Relaxed structures from a DFT study of gaseous MgCpH; name: (cyclopentadienyl)hydridomagnesium

They can include metastable forms and fragments. An ion may have rearranged or come apart. Learned potentials proposed many of the starting structures.

The neutral form of MgCpH (5 C, 6 H and 1 Mg atoms, singlet), relaxed in ωB97X-D3(BJ):
12
pbc="F F F"
Mg 0.936 0.469 1.092
C -0.959 -0.716 0.488
C 0.141 -1.265 -0.219
C 0.65 -0.265 -1.085
C -0.135 0.903 -0.914
C -1.129 0.624 0.057
H -1.571 -1.233 1.213
H 0.512 -2.277 -0.128
H 1.478 -0.379 -1.77
H -0.01 1.836 -1.446
H -1.896 1.307 0.396
H 1.984 0.995 2.316

The cation of MgCpH (5 C, 6 H and 1 Mg atoms, charge +1, doublet), relaxed in ωB97X-D3(BJ):
12
pbc="F F F"
Mg 1.06 0.518 1.204
C -0.986 -0.711 0.454
C 0.172 -1.274 -0.245
C 0.65 -0.31 -1.088
C -0.187 0.906 -0.913
C -1.138 0.649 0.068
H -1.633 -1.256 1.131
H 0.523 -2.292 -0.151
H 1.462 -0.406 -1.796
H -0.078 1.82 -1.484
H -1.914 1.321 0.404
H 2.069 1.034 2.415

The anion of MgCpH (5 C, 6 H and 1 Mg atoms, charge -1, doublet), relaxed in ωB97X-D3(BJ):
12
pbc="F F F"
Mg 0.63 0.911 1.249
C -0.245 0.596 -1.036
C -1.28 0.322 -0.111
C -0.91 -0.824 0.632
C 0.362 -1.245 0.175
C 0.766 -0.37 -0.861
H -0.215 1.427 -1.729
H -2.197 0.884 0.008
H -1.48 -1.274 1.431
H 0.921 -2.092 0.55
H 1.708 -0.405 -1.391
H 1.94 2.07 1.083
